Relaxed structures: In0.0625Al0.8125Ga0.125As0.9375Sb0.0625/GaAs on In0.0625Al0.8125Ga0.125As0.9375Sb0.0625(001)

Each layer is strained to the substrate's lattice, and an alloy is one quasirandom cell.

Bulk In0.0625Al0.8125Ga0.125As0.9375Sb0.0625, strained in its (001) plane (13 Al, 15 As, 2 Ga, 1 In and 1 Sb atoms), relaxed in r2SCAN+rVV10:
32
Lattice="8.0907 0 0 0 8.0907 0 0 0 11.4368" pbc="T T T"
In 0.001 0.001 0.715
Al 0.002 4.046 0.707
Al 4.044 4.061 0.688
Al 4.043 8.073 0.688
As 2.037 4.066 2.117
As 6.054 4.064 2.115
As 2.136 8.068 2.202
As 5.953 8.068 2.201
Al 2.137 2.037 3.512
Al 5.954 2.037 3.512
Al 2.041 6.051 3.601
Al 6.049 6.051 3.6
Sb 0 2.027 5
As 4.046 2.033 5.033
As 0 6.065 5.005
As 4.044 6.057 5.029
Al 4.046 4.05 6.435
Al 4.047 8.086 6.437
Al -0.001 4.142 6.521
Ga 0 8.012 6.507
As 2.054 4.065 7.868
As 6.037 4.061 7.87
As 2.042 8.072 7.888
As 6.049 8.075 7.89
Ga 2.036 2.034 9.27
Al 6.053 2.035 9.269
Al 2.051 6.056 9.297
Al 6.04 6.055 9.293
As 8.088 2.116 10.639
As 0 5.972 10.639
As 4.047 2.021 10.721
As 4.046 6.069 10.719

Bulk GaAs, strained in its (001) plane (GaAs), relaxed in r2SCAN+rVV10:
{"group": "I-4m2", "cell": {"a": 4.045, "c": 5.586}, "sites": [["As", "2d", 0, 0.5, 0.75], ["Ga", "2a", 0, 0, 0]]}

A superlattice of the two layers (20 Al, 46 As, 26 Ga, 2 In and 2 Sb atoms), relaxed in r2SCAN:
96
Lattice="8.0907 0 0 0 8.0907 0 0 0 33.9128" pbc="T T T"
Al 0 4.047 0.748
Al 4.046 4.07 0.716
Al 4.046 8.063 0.712
In 0 0.001 0.757
As 2.041 4.07 2.143
As 6.05 4.07 2.143
As 2.143 8.064 2.229
As 5.948 8.064 2.229
Al 2.142 2.038 3.53
Al 5.949 2.038 3.529
Al 2.043 6.052 3.625
Al 6.047 6.052 3.625
Sb 0 2.029 5.007
As 0 6.066 5.02
As 4.044 6.057 5.049
As 4.046 2.035 5.051
Al 4.046 4.05 6.447
Al 4.047 8.087 6.446
Al 8.09 4.141 6.528
Ga 0 8.015 6.513
As 2.052 4.065 7.871
As 6.038 4.061 7.874
As 2.041 8.073 7.89
As 6.05 8.076 7.893
Ga 2.035 2.034 9.267
Al 6.053 2.035 9.267
Al 2.049 6.057 9.293
Al 6.041 6.057 9.289
As 8.087 2.115 10.633
As 8.09 5.975 10.632
As 4.048 2.021 10.712
As 4.046 6.071 10.706
In 0 0.003 12.144
Al 0.002 4.046 12.128
Al 4.044 4.063 12.104
Al 4.043 8.074 12.11
As 2.04 4.067 13.527
As 6.051 4.065 13.525
As 2.14 8.067 13.624
As 5.949 8.068 13.623
Al 2.145 2.044 14.92
Al 5.946 2.043 14.919
Al 2.042 6.046 15.013
Al 6.048 6.045 15.011
Sb 0 2.024 16.387
As 4.045 2.044 16.441
As 4.045 6.046 16.429
As -0.001 6.062 16.398
Ga 4.046 8.081 17.824
Ga 0 4.126 17.895
Ga 4.045 4.053 17.859
Ga 0 8.006 17.886
As 2.032 4.064 19.268
As 6.059 4.064 19.269
As 2.037 8.071 19.254
As 6.053 8.071 19.254
Ga 2.022 2.02 20.637
Ga 6.069 2.02 20.637
Ga 2.041 6.07 20.672
Ga 6.049 6.07 20.672
As 0 2.02 22.035
As 4.045 2.022 22.038
As 0 6.07 22.043
As 4.045 6.069 22.078
Ga 0 0.001 23.435
Ga 4.046 0.007 23.448
Ga 0 4.043 23.435
Ga 4.046 4.038 23.448
As 2.018 0.003 24.834
As 6.073 0.003 24.834
As 2.019 4.042 24.838
As 6.072 4.042 24.838
Ga 2.019 2.02 26.231
Ga 6.072 2.02 26.231
Ga 2.02 6.071 26.227
Ga 6.071 6.071 26.227
As 0 2.02 27.629
As 4.046 2.014 27.617
As 0 6.07 27.63
As 4.046 6.076 27.616
Ga 0 0.002 29.03
Ga 4.045 0 29.026
Ga 0 4.042 29.019
Ga 4.046 4.044 28.99
As 2.023 0.003 30.428
As 6.068 0.003 30.428
As 2.039 4.041 30.391
As 6.052 4.041 30.391
Ga 2.042 2.038 31.811
Ga 6.049 2.039 31.811
Ga 2.032 6.051 31.795
Ga 6.059 6.051 31.795
As 0 2.121 33.17
As 0 5.972 33.166
As 4.046 6.064 33.206
As 4.046 2.023 33.253
